Relaxed crystal structures

Sc3Pd2In3 (P-62m), relaxed in r2SCAN:
{"group": "P-62m", "cell": {"a": 7.452, "c": 3.374}, "sites": [["Sc", "3f", 0.4179, 0, 0], ["Pd", "2d", "1/3", "2/3", 0.5], ["In", "3g", 0.7638, 0, 0.5]]}

Sc3Pd2Hg3 (P-62m), relaxed in r2SCAN:
{"group": "P-62m", "cell": {"a": 7.374, "c": 3.356}, "sites": [["Sc", "3f", 0.4147, 0, 0], ["Pd", "2d", "1/3", "2/3", 0.5], ["Hg", "3g", 0.7636, 0, 0.5]]}

Sc3Au2Hg3 (P-62m), relaxed in r2SCAN:
{"group": "P-62m", "cell": {"a": 7.499, "c": 3.388}, "sites": [["Sc", "3f", 0.4097, 0, 0], ["Au", "2d", "1/3", "2/3", 0.5], ["Hg", "3g", 0.7681, 0, 0.5]]}

Sc3Rh2Hg3 (P-62m), relaxed in r2SCAN:
{"group": "P-62m", "cell": {"a": 7.394, "c": 3.246}, "sites": [["Sc", "3f", 0.422, 0, 0], ["Rh", "2d", "1/3", "2/3", 0.5], ["Hg", "3g", 0.7671, 0, 0.5]]}
